Relaxed structures: Fm-3m NaCl(110) on P-4m2 InGaP2(100) [zincblende (110)]

1 cell of NaCl(110) on 1 of InGaP2(100), with [1-10] along [010]; the film is strained by +2.8% and +1.5% in the plane and −1.3% along its normal. The learned potential PET-MAD placed the film on the substrate, for up to three pairs of terminations. DFT then relaxed up to 6 Å on each side of the interface, with the rest of the substrate held and the rest of the film rigid, and the same atoms of each slab alone.

The interface (10 Cl, 6 Ga, 6 In, 10 Na and 12 P atoms), relaxed in r2SCAN+rVV10:
44
Lattice="3.9847 0 0 0 5.7092 0 0 0 56" pbc="T T F"
P 3.98 1.449 7.072
Ga 1.989 2.497 7.766
In 0.002 0.016 9.209
P 1.992 4.179 9.384
P 0.002 1.523 11.293
Ga 1.995 2.837 11.357
In 0 0 13.316
P 1.992 4.161 13.316
P 0 1.548 15.308
Ga 1.992 2.855 15.308
In 0 0 17.301
P 1.992 4.161 17.301
P 0 1.548 19.293
Ga 1.992 2.855 19.293
In 0 0 21.285
P 1.992 4.161 21.285
P 0 1.548 23.277
Ga 1.992 2.855 23.277
P 1.994 4.154 25.265
In 0.002 5.707 25.269
P 0.004 1.571 27.268
Ga 1.997 2.882 27.285
In 0.006 5.506 29.017
P 1.999 4.016 29.332
Cl 0.011 0.703 31.531
Na 0.012 3.424 31.542
Na 2.005 0.628 33.436
Cl 2.006 3.496 33.466
Cl 0.014 0.641 35.382
Na 0.015 3.496 35.402
Na 2.007 0.642 37.341
Cl 2.007 3.497 37.341
Cl 0.015 0.642 39.278
Na 0.015 3.497 39.278
Na 2.007 0.642 41.215
Cl 2.007 3.497 41.215
Cl 0.015 0.642 43.152
Na 0.015 3.497 43.152
Na 2.004 0.643 45.058
Cl 2.008 3.497 45.103
Cl 0.014 0.642 47.014
Na 0.021 3.501 47.102
Na 2.004 0.647 48.787
Cl 2.012 3.497 48.974

The strained slab of Fm-3m NaCl(110) alone (10 Cl and 10 Na atoms), relaxed in r2SCAN+rVV10:
20
Lattice="3.9847 0 0 0 5.7092 0 0 0 30.72" pbc="T T F"
Cl 0.024 0.642 6.626
Na 0.017 3.498 6.818
Na 2.017 0.639 8.495
Cl 2.006 3.498 8.596
Cl 0.019 0.645 10.511
Na 0.015 3.499 10.556
Na 2.014 0.642 12.461
Cl 2.014 3.497 12.461
Cl 0.021 0.642 14.398
Na 0.021 3.497 14.398
Na 2.014 0.642 16.335
Cl 2.014 3.497 16.335
Cl 0.021 0.642 18.272
Na 0.021 3.497 18.272
Na 2.011 0.642 20.178
Cl 2.014 3.497 20.223
Cl 0.021 0.642 22.135
Na 0.027 3.5 22.222
Na 2.011 0.647 23.907
Cl 2.018 3.496 24.094

The interface (10 Cl, 6 Ga, 6 In, 10 Na and 12 P atoms), relaxed in r2SCAN+rVV10:
44
Lattice="3.9847 0 0 0 5.7092 0 0 0 56" pbc="T T F"
P 1.987 3.951 7.199
In 3.978 5.305 7.766
P 0.001 1.534 9.339
Ga 1.994 2.845 9.309
P 1.992 4.134 11.338
In 0.001 5.697 11.371
P 0 1.548 13.34
Ga 1.992 2.855 13.34
In 0 0 15.332
P 1.992 4.161 15.332
P 0 1.548 17.324
Ga 1.992 2.855 17.324
In 0 0 19.317
P 1.992 4.161 19.317
P 0 1.548 21.309
Ga 1.992 2.855 21.309
In 0 0 23.301
P 1.992 4.161 23.301
P 0.001 1.535 25.314
Ga 1.993 2.843 25.272
P 1.993 4.195 27.233
In 0.001 0.027 27.365
Ga 1.994 2.683 29.01
P 0.002 1.46 29.434
Cl 1.995 3.808 31.277
Na 1.995 0.798 31.518
Na 0.003 3.691 33.246
Cl 0.004 0.848 33.399
Cl 1.996 3.701 35.228
Na 1.997 0.845 35.304
Cl 0.004 0.846 37.217
Na 0.004 3.7 37.217
Na 1.997 0.846 39.154
Cl 1.997 3.7 39.154
Cl 0.004 0.846 41.091
Na 0.004 3.7 41.091
Na 1.997 0.846 43.028
Cl 1.997 3.7 43.028
Na 0.001 3.701 44.934
Cl 0.004 0.846 44.979
Cl 1.996 3.7 46.891
Na 2.002 0.85 46.978
Na 0.001 3.705 48.663
Cl 0.009 0.845 48.85
